Relaxed structures: Os(0001) on W2C(101) (ζ-Fe2N structure)

The metal film is strained to fit the substrate, and the learned potential PET-MAD placed it. DFT then relaxed the substrate's upper half and the film's two nearest planes, with the rest of the film rigid.

The substrate's slab alone (24 C and 48 W atoms), relaxed in r2SCAN+rVV10:
72
Lattice="-7.0126 0 0 0 -12.1288 0 0 0 28.7847" pbc="T T F"
C -4.879 -8.351 5.5
C -4.879 -2.286 5.5
W -6.372 -9.861 5.741
C -1.377 -9.886 5.686
C -1.356 -6.831 5.712
W -6.372 -3.797 5.741
C -1.377 -3.821 5.686
C -1.356 -0.767 5.712
W -6.339 -6.83 5.763
W -6.339 -0.765 5.763
W -3.362 -9.738 6.168
W -3.344 -6.97 6.175
W -3.362 -3.673 6.168
W -3.344 -0.906 6.175
W -1.197 -11.386 7.227
W -1.201 -8.363 7.194
W -1.197 -5.322 7.227
W -1.201 -2.298 7.194
C -3.292 -11.38 7.456
C -3.292 -5.315 7.456
W -5.376 -11.367 7.699
W -5.376 -5.303 7.699
W -5.358 -8.379 7.8
W -5.358 -2.315 7.8
W -3.115 -9.867 8.934
W -3.112 -6.82 8.939
W -3.115 -3.803 8.934
W -3.112 -0.756 8.939
C -1.658 -8.361 9.223
C -5.175 -6.798 9.216
C -1.658 -2.296 9.223
C -5.175 -0.734 9.216
W -0.185 -9.842 9.523
W -0.227 -6.809 9.477
W -0.185 -3.777 9.523
W -0.227 -0.745 9.477
W -4.985 -11.404 10.721
W -5.045 -8.367 10.669
W -4.985 -5.34 10.721
W -5.045 -2.302 10.669
C -0.072 -11.377 10.94
C -0.072 -5.313 10.94
C -3.594 -9.851 11.042
C -3.594 -3.787 11.042
W -2.155 -11.378 11.243
W -2.155 -5.314 11.243
W -2.165 -8.327 11.261
W -2.165 -2.263 11.261
W -7.007 -9.857 12.439
W -7.007 -3.792 12.439
W -6.937 -6.757 12.475
W -6.937 -0.693 12.475
C -5.534 -8.333 12.693
C -1.998 -6.79 12.739
C -5.534 -2.268 12.693
C -1.998 -0.726 12.739
W -4.069 -6.784 12.958
W -4.069 -0.72 12.958
W -4.036 -9.777 13.104
W -4.036 -3.712 13.104
W -1.766 -8.517 13.938
W -1.766 -2.453 13.938
W -1.939 -11.264 14.107
W -1.939 -5.2 14.107
W -5.953 -11.422 14.482
C -3.921 -11.423 14.535
W -5.953 -5.357 14.482
C -3.921 -5.359 14.535
W -6.182 -8.341 14.582
W -6.182 -2.277 14.582
C -0.436 -9.96 14.834
C -0.436 -3.896 14.834

The strained film alone (56 Os atoms), relaxed in r2SCAN+rVV10:
56
Lattice="-7.0126 0 0 0 -12.1288 0 0 0 28.7847" pbc="T T F"
Os -2.307 -11.632 17.089
Os -6.816 -10.766 17.089
Os -4.311 -9.899 17.089
Os -1.807 -9.033 17.089
Os -6.315 -8.167 17.089
Os -3.81 -7.3 17.089
Os -1.306 -6.434 17.089
Os -5.814 -5.568 17.089
Os -3.309 -4.701 17.089
Os -0.805 -3.835 17.089
Os -5.313 -2.969 17.089
Os -2.808 -2.102 17.089
Os -0.304 -1.236 17.089
Os -4.812 -0.37 17.089
Os -0.803 -11.92 19.219
Os -5.312 -11.053 19.219
Os -2.807 -10.187 19.219
Os -0.303 -9.321 19.219
Os -4.811 -8.454 19.219
Os -2.306 -7.588 19.219
Os -6.814 -6.721 19.219
Os -4.31 -5.855 19.219
Os -1.805 -4.989 19.219
Os -6.313 -4.123 19.219
Os -3.809 -3.256 19.219
Os -1.304 -2.39 19.219
Os -5.812 -1.524 19.219
Os -3.308 -0.657 19.219
Os -2.309 -11.63 21.411
Os -6.818 -10.764 21.411
Os -4.313 -9.897 21.411
Os -1.809 -9.031 21.411
Os -6.317 -8.165 21.411
Os -3.812 -7.298 21.411
Os -1.308 -6.432 21.411
Os -5.816 -5.566 21.411
Os -3.311 -4.699 21.411
Os -0.807 -3.833 21.411
Os -5.315 -2.967 21.411
Os -2.81 -2.1 21.411
Os -0.306 -1.234 21.411
Os -4.814 -0.368 21.411
Os -0.807 -11.919 23.566
Os -5.315 -11.053 23.566
Os -2.81 -10.186 23.566
Os -0.306 -9.32 23.566
Os -4.814 -8.453 23.566
Os -2.309 -7.587 23.566
Os -6.818 -6.721 23.566
Os -4.313 -5.854 23.566
Os -1.809 -4.988 23.566
Os -6.317 -4.122 23.566
Os -3.812 -3.255 23.566
Os -1.308 -2.389 23.566
Os -5.816 -1.523 23.566
Os -3.311 -0.656 23.566
